Relaxed structures from a DFT study of Sb on Si's site at the Frank partial of interstitial type in Si (Fd-3m)

They can include metastable forms and reference structures, such as a clean host or a free molecule. Learned potentials proposed many of the starting structures, and made any amorphous part.

The defect in the dipole's cell (SbSi623, charge +1), relaxed in r2SCAN:
624
Lattice="20.0514 -20.3168 -0.0005 20.2121 20.3168 -0.0013 0 0 15.3992" pbc="T T T"
Si 25.358 -12.391 0.02
Si 18.647 -9.757 0.017
Si 14.125 -9.149 0.002
Si 20.895 -9.012 0.039
Si 14.135 -6.761 0.042
Si 25.549 6.797 0.04
Si 18.795 9.024 0.038
Si 25.577 9.191 0.001
Si 21.042 9.775 0.017
Si 14.336 12.401 0.02
Si 25.372 -10.049 0.058
Si 27.656 -9.521 0.102
Si 27.653 -7.139 0.119
Si 20.915 -6.663 0.079
Si 29.919 -6.567 0.131
Si 23.194 -5.982 0.1
Si 16.37 -5.893 0.066
Si 23.225 -3.609 0.14
Si 16.38 -3.514 0.118
Si 11.797 -2.808 0.119
Si 18.657 -2.736 0.128
Si 21.025 2.751 0.128
Sb 27.95 2.774 0.109
Si 23.301 3.542 0.117
Si 16.446 3.607 0.14
Si 23.317 5.921 0.065
Si 16.49 5.983 0.1
Si 9.775 6.564 0.132
Si 18.768 6.673 0.078
Si 12.039 7.144 0.119
Si 12.037 9.525 0.102
Si 14.32 10.058 0.058
Si 29.942 -4.173 0.177
Si 25.514 -2.923 0.167
Si 18.704 -0.364 0.192
Si 20.979 0.379 0.193
Si 14.161 2.897 0.167
Si 9.757 4.167 0.176
Si 25.46 -0.506 0.282
Si 14.171 0.476 0.279
Si 11.912 -0.292 0.425
Si 27.755 0.042 0.453
Si 8.3 -1.335 1.471
Si 31.38 1.349 1.472
Si 6.013 -1.133 1.596
Si 33.673 1.149 1.6
Si 19.748 -19.145 1.749
Si 35.848 -1.944 1.738
Si 33.738 -1.114 1.657
Si 5.953 1.129 1.654
Si 3.844 1.959 1.737
Si 37.814 1.982 1.732
Si 22.089 18.352 1.73
Si 19.942 19.161 1.748
Si 17.567 -15.994 1.835
Si 6.385 -4.763 1.839
Si 8.503 -3.631 1.839
Si 33.34 4.792 1.845
Si 22.13 16.011 1.834
Si 24.119 -16.059 1.868
Si 19.76 -15.201 1.853
Si 13.088 -13.198 1.869
Si 26.442 -13.25 1.944
Si 19.755 -12.871 1.896
Si 15.271 -12.225 1.888
Si 21.989 -12.144 1.919
Si 15.274 -9.868 1.925
Si 10.81 -9.565 1.891
Si 17.503 -9.015 1.946
Si 10.854 -7.187 1.887
Si 33.332 -4.733 1.898
Si 35.626 -4.244 1.868
Si 31.232 3.648 1.863
Si 6.362 4.742 1.897
Si 28.844 7.227 1.893
Si 22.19 9.037 1.945
Si 28.884 9.606 1.89
Si 24.418 9.895 1.923
Si 17.704 12.157 1.919
Si 24.429 12.252 1.885
Si 19.938 12.887 1.896
Si 26.612 13.229 1.864
Si 13.252 13.258 1.945
Si 19.936 15.218 1.853
Si 28.739 -10.439 2.031
Si 22.008 -9.809 1.961
Si 24.283 -9.186 1.986
Si 31.002 -7.496 2.042
Si 24.302 -6.823 2.023
Si 17.516 -6.653 1.988
Si 26.583 -6.212 2.049
Si 12.976 -6.026 1.97
Si 19.778 -5.881 2.008
Si 12.964 -3.59 2.035
Si 19.806 -3.518 2.05
Si 15.225 -2.733 2.05
Si 19.875 3.533 2.05
Si 19.909 5.897 2.007
Si 26.709 6.084 1.977
Si 13.105 6.21 2.047
Si 22.17 6.675 1.989
Si 15.385 6.83 2.021
Si 8.693 7.498 2.041
Si 15.407 9.193 1.985
Si 17.682 9.822 1.961
Si 10.954 10.442 2.032
Si 26.615 -3.807 2.089
Si 28.902 -3.196 2.148
Si 22.094 -2.79 2.07
Si 22.111 -0.413 2.127
Si 17.565 0.424 2.125
Si 24.425 2.744 2.061
Si 17.588 2.8 2.067
Si 10.79 3.159 2.135
Si 13.068 3.803 2.083
Si 15.3 -0.338 2.177
Si 24.377 0.346 2.19
Si 26.649 3.661 2.164
Si 10.876 0.722 2.424
Si 28.83 -0.776 2.481
Si 8.825 -0.065 3.333
Si 30.876 0.074 3.339
Si 5.036 -1.923 3.542
Si 34.654 1.942 3.546
Si 32.545 -1.591 3.579
Si 2.881 -1.156 3.646
Si 36.809 1.171 3.645
Si 7.153 1.599 3.574
Si 20.759 -18.341 3.679
Si 36.845 -1.142 3.662
Si 2.845 1.157 3.662
Si 18.931 18.356 3.678
Si 20.834 -15.999 3.774
Si 23.05 -15.261 3.796
Si 16.48 -15.223 3.768
Si 16.435 -12.902 3.809
Si 23.078 -12.948 3.841
Si 18.647 -12.096 3.826
Si 11.956 -10.225 3.816
Si 9.706 -6.534 3.802
Si 5.181 -4.213 3.754
Si 9.726 -4.144 3.787
Si 32.249 -3.876 3.82
Si 7.445 3.884 3.818
Si 29.97 4.178 3.787
Si 34.529 4.232 3.762
Si 29.994 6.568 3.804
Si 32.128 7.728 3.795
Si 27.738 10.259 3.817
Si 21.049 12.115 3.825
Si 27.783 12.622 3.794
Si 23.261 12.924 3.806
Si 16.614 12.961 3.841
Si 23.226 15.245 3.764
Si 16.645 15.274 3.796
Si 18.86 16.014 3.773
Si 25.358 -12.392 3.87
Si 25.371 -10.049 3.909
Si 18.649 -9.755 3.868
Si 14.117 -9.16 3.853
Si 20.897 -9.009 3.889
Si 14.132 -6.768 3.892
Si 20.919 -6.658 3.929
Si 16.367 -5.896 3.917
Si 23.319 5.918 3.917
Si 16.49 5.983 3.95
Si 18.768 6.673 3.929
Si 25.55 6.805 3.902
Si 18.795 9.024 3.888
Si 25.575 9.196 3.854
Si 21.042 9.775 3.867
Si 14.32 10.058 3.908
Si 14.336 12.401 3.871
Si 27.656 -9.522 3.953
Si 27.653 -7.141 3.971
Si 29.919 -6.57 3.986
Si 23.198 -5.973 3.95
Si 29.941 -4.178 4.039
Si 23.238 -3.597 3.992
Si 16.378 -3.517 3.968
Si 25.524 -2.892 4.021
Si 11.797 -2.808 3.97
Si 18.655 -2.737 3.979
Si 18.702 -0.366 4.043
Si 20.976 0.379 4.046
Si 21.018 2.751 3.983
Si 27.906 2.821 4.002
Si 14.161 2.897 4.017
Si 23.29 3.537 3.982
Si 16.446 3.607 3.99
Si 9.757 4.167 4.026
Si 9.775 6.563 3.981
Si 12.039 7.144 3.969
Si 12.037 9.525 3.953
Si 25.511 -0.471 4.136
Si 14.171 0.476 4.129
Si 11.911 -0.292 4.275
Si 27.77 0.294 4.288
Si 8.3 -1.335 5.321
Si 31.39 1.351 5.326
Si 6.012 -1.133 5.445
Si 33.679 1.148 5.449
Si 33.741 -1.114 5.509
Si 5.953 1.129 5.504
Si 19.747 -19.145 5.599
Si 35.85 -1.945 5.589
Si 3.843 1.958 5.588
Si 37.813 1.982 5.581
Si 22.089 18.352 5.58
Si 19.942 19.161 5.598
Si 24.12 -16.059 5.717
Si 17.569 -15.993 5.687
Si 19.762 -15.201 5.704
Si 13.084 -13.204 5.716
Si 19.756 -12.87 5.747
Si 15.266 -12.227 5.736
Si 10.808 -9.569 5.74
Si 10.854 -7.19 5.736
Si 6.385 -4.762 5.689
Si 33.332 -4.732 5.748
Si 35.627 -4.245 5.719
Si 8.502 -3.63 5.688
Si 31.194 3.65 5.685
Si 6.363 4.741 5.747
Si 33.311 4.787 5.687
Si 28.838 7.219 5.736
Si 28.886 9.598 5.738
Si 24.428 12.254 5.736
Si 19.938 12.887 5.746
Si 26.611 13.229 5.714
Si 19.936 15.218 5.702
Si 22.13 16.011 5.683
Si 26.442 -13.25 5.794
Si 21.99 -12.142 5.769
Si 15.273 -9.87 5.774
Si 22.01 -9.807 5.811
Si 24.285 -9.182 5.835
Si 17.501 -9.016 5.796
Si 17.516 -6.654 5.838
Si 12.976 -6.028 5.82
Si 26.718 6.054 5.82
Si 22.17 6.675 5.839
Si 22.19 9.037 5.795
Si 15.407 9.193 5.835
Si 17.682 9.822 5.81
Si 24.416 9.898 5.776
Si 17.704 12.157 5.768
Si 13.252 13.259 5.795
Si 28.74 -10.44 5.881
Si 31.002 -7.497 5.895
Si 24.305 -6.819 5.872
Si 26.586 -6.203 5.898
Si 19.778 -5.881 5.857
Si 26.621 -3.796 5.935
Si 12.964 -3.591 5.884
Si 19.808 -3.517 5.899
Si 22.096 -2.788 5.919
Si 15.224 -2.734 5.9
Si 24.463 2.748 5.901
Si 17.586 2.8 5.919
Si 19.871 3.533 5.903
Si 26.722 3.615 5.898
Si 13.067 3.803 5.932
Si 19.909 5.897 5.857
Si 13.105 6.209 5.897
Si 15.384 6.83 5.871
Si 8.694 7.498 5.891
Si 10.955 10.442 5.883
Si 28.9 -3.154 5.988
Si 22.118 -0.411 5.976
Si 15.299 -0.339 6.027
Si 17.564 0.424 5.975
Si 24.383 0.352 6.03
Si 10.79 3.159 5.985
Si 28.816 -0.714 6.285
Si 10.876 0.722 6.274
Si 8.825 -0.065 7.183
Si 30.866 0.079 7.188
Si 5.036 -1.923 7.392
Si 32.538 -1.586 7.426
Si 7.152 1.599 7.423
Si 34.654 1.941 7.396
Si 20.758 -18.34 7.529
Si 2.881 -1.156 7.496
Si 36.846 -1.141 7.513
Si 2.844 1.157 7.512
Si 36.809 1.172 7.496
Si 18.932 18.356 7.528
Si 20.838 -15.999 7.623
Si 23.053 -15.26 7.645
Si 16.47 -15.225 7.614
Si 5.181 -4.211 7.604
Si 9.726 -4.146 7.636
Si 29.967 4.171 7.63
Si 34.514 4.232 7.601
Si 29.99 6.562 7.648
Si 32.124 7.725 7.642
Si 27.783 12.62 7.643
Si 23.224 15.248 7.614
Si 16.645 15.274 7.646
Si 18.861 16.014 7.623
Si 16.433 -12.903 7.657
Si 23.08 -12.947 7.69
Si 25.358 -12.391 7.719
Si 18.646 -12.096 7.675
Si 11.955 -10.227 7.665
Si 18.649 -9.756 7.717
Si 14.116 -9.161 7.702
Si 20.897 -9.008 7.738
Si 14.132 -6.769 7.741
Si 9.706 -6.536 7.651
Si 32.248 -3.872 7.669
Si 7.445 3.883 7.668
Si 25.557 6.795 7.739
Si 18.794 9.024 7.738
Si 25.577 9.188 7.7
Si 21.041 9.775 7.716
Si 27.738 10.256 7.663
Si 21.048 12.116 7.674
Si 14.336 12.401 7.72
Si 23.259 12.927 7.655
Si 16.615 12.96 7.691
Si 25.373 -10.047 7.758
Si 27.657 -9.519 7.802
Si 27.653 -7.137 7.819
Si 20.92 -6.657 7.778
Si 29.917 -6.557 7.831
Si 23.199 -5.97 7.799
Si 16.366 -5.896 7.766
Si 23.24 -3.594 7.84
Si 16.378 -3.517 7.817
Si 11.797 -2.808 7.819
Si 18.656 -2.737 7.828
Si 21.028 2.751 7.827
Si 27.899 2.825 7.816
Si 23.306 3.535 7.816
Si 16.443 3.607 7.839
Si 23.324 5.916 7.765
Si 16.49 5.983 7.799
Si 9.775 6.563 7.831
Si 18.767 6.674 7.778
Si 12.04 7.143 7.819
Si 12.038 9.523 7.803
Si 14.32 10.058 7.758
Si 29.937 -4.159 7.877
Si 25.526 -2.886 7.867
Si 18.704 -0.365 7.892
Si 20.978 0.379 7.892
Si 14.159 2.896 7.867
Si 9.756 4.166 7.876
Si 25.516 -0.464 7.979
Si 14.171 0.475 7.979
Si 11.911 -0.292 8.124
Si 27.774 0.307 8.128
Si 8.3 -1.335 9.17
Si 31.39 1.354 9.172
Si 6.012 -1.133 9.295
Si 33.678 1.149 9.298
Si 19.747 -19.145 9.45
Si 35.846 -1.945 9.438
Si 33.737 -1.113 9.356
Si 5.953 1.129 9.354
Si 3.843 1.958 9.437
Si 37.812 1.982 9.432
Si 22.089 18.352 9.431
Si 19.942 19.161 9.449
Si 17.57 -15.993 9.53
Si 6.385 -4.762 9.538
Si 8.503 -3.63 9.537
Si 31.195 3.652 9.528
Si 33.312 4.788 9.534
Si 22.13 16.011 9.534
Si 24.12 -16.059 9.568
Si 19.762 -15.2 9.551
Si 13.085 -13.203 9.562
Si 26.442 -13.25 9.643
Si 19.757 -12.869 9.595
Si 15.267 -12.227 9.584
Si 21.99 -12.142 9.618
Si 15.273 -9.87 9.623
Si 10.808 -9.568 9.588
Si 17.502 -9.015 9.645
Si 10.854 -7.19 9.585
Si 33.333 -4.731 9.595
Si 35.627 -4.245 9.567
Si 6.363 4.742 9.597
Si 28.838 7.221 9.58
Si 22.19 9.037 9.643
Si 28.886 9.6 9.585
Si 24.416 9.899 9.617
Si 17.704 12.157 9.618
Si 24.428 12.255 9.583
Si 19.938 12.887 9.596
Si 26.611 13.23 9.562
Si 13.252 13.26 9.644
Si 19.936 15.218 9.552
Si 28.739 -10.439 9.73
Si 22.01 -9.807 9.66
Si 24.285 -9.181 9.685
Si 31.002 -7.496 9.738
Si 24.306 -6.818 9.72
Si 17.516 -6.654 9.687
Si 26.586 -6.202 9.746
Si 12.976 -6.027 9.669
Si 19.779 -5.88 9.706
Si 12.964 -3.591 9.734
Si 19.809 -3.517 9.748
Si 15.224 -2.734 9.749
Si 24.462 2.749 9.745
Si 19.872 3.533 9.744
Si 26.722 3.615 9.715
Si 19.909 5.897 9.705
Si 26.718 6.055 9.664
Si 13.105 6.209 9.747
Si 22.17 6.675 9.683
Si 15.384 6.83 9.721
Si 8.693 7.498 9.741
Si 15.407 9.193 9.685
Si 17.682 9.822 9.66
Si 10.955 10.443 9.729
Si 26.622 -3.795 9.781
Si 28.9 -3.152 9.836
Si 22.096 -2.787 9.767
Si 22.118 -0.411 9.823
Si 17.565 0.424 9.823
Si 17.586 2.8 9.766
Si 10.789 3.159 9.835
Si 13.067 3.803 9.783
Si 15.299 -0.339 9.876
Si 24.383 0.353 9.873
Si 28.814 -0.71 10.126
Si 10.876 0.722 10.124
Si 8.825 -0.066 11.033
Si 30.865 0.081 11.033
Si 5.036 -1.923 11.242
Si 34.653 1.942 11.245
Si 32.536 -1.586 11.275
Si 2.882 -1.156 11.346
Si 36.808 1.171 11.347
Si 7.153 1.599 11.273
Si 20.759 -18.341 11.379
Si 36.844 -1.142 11.362
Si 2.845 1.157 11.362
Si 34.531 4.234 11.439
Si 18.93 18.356 11.378
Si 20.834 -15.999 11.472
Si 23.05 -15.261 11.495
Si 16.483 -15.222 11.46
Si 16.436 -12.901 11.504
Si 23.079 -12.947 11.54
Si 18.648 -12.095 11.524
Si 11.956 -10.223 11.513
Si 9.706 -6.533 11.499
Si 5.182 -4.213 11.454
Si 9.726 -4.144 11.485
Si 32.251 -3.874 11.517
Si 7.445 3.884 11.518
Si 29.97 4.182 11.47
Si 29.994 6.571 11.491
Si 32.128 7.73 11.488
Si 25.574 9.199 11.544
Si 27.737 10.261 11.509
Si 21.049 12.115 11.524
Si 27.783 12.624 11.491
Si 23.261 12.924 11.506
Si 16.614 12.961 11.54
Si 23.226 15.246 11.464
Si 16.645 15.274 11.496
Si 18.86 16.014 11.473
Si 25.358 -12.391 11.569
Si 25.372 -10.049 11.607
Si 18.65 -9.755 11.566
Si 14.117 -9.159 11.55
Si 20.898 -9.008 11.587
Si 14.132 -6.767 11.59
Si 20.92 -6.657 11.627
Si 23.199 -5.972 11.648
Si 16.367 -5.896 11.615
Si 27.905 2.821 11.63
Si 23.319 5.919 11.612
Si 16.49 5.983 11.649
Si 18.768 6.673 11.627
Si 25.548 6.81 11.572
Si 18.795 9.024 11.588
Si 21.042 9.775 11.566
Si 14.32 10.058 11.608
Si 14.336 12.401 11.57
Si 27.656 -9.521 11.651
Si 27.653 -7.14 11.666
Si 29.919 -6.567 11.676
Si 29.942 -4.174 11.715
Si 23.239 -3.596 11.688
Si 16.378 -3.516 11.667
Si 25.526 -2.891 11.714
Si 11.797 -2.808 11.668
Si 18.656 -2.737 11.677
Si 18.703 -0.365 11.741
Si 20.977 0.379 11.739
Si 21.019 2.751 11.672
Si 14.161 2.897 11.717
Si 23.291 3.537 11.651
Si 16.446 3.607 11.689
Si 9.757 4.167 11.726
Si 9.775 6.563 11.681
Si 12.039 7.144 11.668
Si 12.037 9.526 11.652
Si 25.511 -0.469 11.821
Si 14.172 0.476 11.828
Si 11.912 -0.292 11.974
Si 27.767 0.297 11.973
Si 8.3 -1.335 13.02
Si 31.387 1.35 13.022
Si 6.013 -1.133 13.145
Si 33.677 1.148 13.149
Si 33.735 -1.114 13.205
Si 5.953 1.129 13.203
Si 19.747 -19.145 13.299
Si 35.845 -1.944 13.288
Si 3.844 1.959 13.287
Si 37.812 1.982 13.282
Si 31.239 3.657 13.338
Si 22.089 18.352 13.28
Si 19.942 19.161 13.298
Si 24.119 -16.059 13.417
Si 17.567 -15.993 13.382
Si 19.761 -15.201 13.402
Si 13.091 -13.194 13.408
Si 19.755 -12.87 13.445
Si 15.273 -12.222 13.433
Si 10.81 -9.564 13.437
Si 10.854 -7.186 13.434
Si 6.385 -4.763 13.388
Si 33.332 -4.732 13.446
Si 35.626 -4.245 13.418
Si 8.503 -3.631 13.388
Si 26.647 3.674 13.441
Si 6.363 4.742 13.446
Si 33.344 4.799 13.374
Si 28.844 7.232 13.422
Si 28.883 9.609 13.433
Si 24.429 12.253 13.435
Si 19.938 12.887 13.445
Si 26.612 13.229 13.413
Si 19.936 15.218 13.402
Si 22.13 16.011 13.383
Si 26.442 -13.25 13.493
Si 21.989 -12.143 13.468
Si 15.275 -9.866 13.472
Si 22.009 -9.808 13.509
Si 24.284 -9.184 13.534
Si 17.503 -9.014 13.494
Si 17.517 -6.653 13.536
Si 12.977 -6.026 13.518
Si 26.707 6.096 13.504
Si 22.169 6.676 13.534
Si 22.191 9.037 13.494
Si 15.408 9.193 13.535
Si 17.682 9.822 13.51
Si 24.418 9.895 13.471
Si 17.704 12.157 13.468
Si 13.252 13.259 13.494
Si 28.739 -10.439 13.58
Si 31.001 -7.495 13.589
Si 24.304 -6.821 13.57
Si 26.585 -6.208 13.595
Si 19.779 -5.881 13.556
Si 26.621 -3.801 13.627
Si 12.964 -3.59 13.583
Si 19.807 -3.517 13.598
Si 22.095 -2.79 13.615
Si 15.225 -2.733 13.599
Si 24.428 2.746 13.586
Si 17.588 2.801 13.617
Si 19.875 3.533 13.597
Si 13.068 3.803 13.632
Si 19.909 5.897 13.556
Si 13.105 6.21 13.597
Si 15.385 6.83 13.571
Si 8.693 7.498 13.591
Si 10.954 10.443 13.58
Si 28.911 -3.187 13.674
Si 22.113 -0.412 13.673
Si 15.3 -0.338 13.726
Si 24.38 0.346 13.715
Si 17.566 0.424 13.674
Si 10.79 3.159 13.685
Si 28.833 -0.76 13.947
Si 10.876 0.722 13.974
Si 8.826 -0.065 14.883
Si 30.861 0.079 14.884
Si 5.036 -1.923 15.092
Si 32.537 -1.586 15.127
Si 7.153 1.599 15.123
Si 34.652 1.94 15.097
Si 20.76 -18.341 15.228
Si 2.881 -1.156 15.195
Si 36.845 -1.142 15.211
Si 2.845 1.157 15.211
Si 36.808 1.171 15.197
Si 18.931 18.356 15.227
Si 20.835 -15.999 15.323
Si 23.05 -15.26 15.345
Si 16.476 -15.224 15.314
Si 5.181 -4.212 15.304
Si 9.726 -4.145 15.336
Si 34.523 4.231 15.3
Si 30.166 4.287 15.318
Si 30.014 6.642 15.346
Si 32.155 7.758 15.341
Si 27.784 12.621 15.343
Si 23.226 15.246 15.314
Si 16.645 15.274 15.346
Si 18.86 16.014 15.323
Si 16.433 -12.903 15.356
Si 23.078 -12.947 15.39
Si 18.645 -12.097 15.374
Si 11.965 -10.203 15.364
Si 9.706 -6.535 15.351
Si 32.251 -3.874 15.369
Si 7.445 3.884 15.368
Si 27.738 10.257 15.363
Si 21.049 12.115 15.374
Si 23.261 12.925 15.356
Si 16.614 12.961 15.39
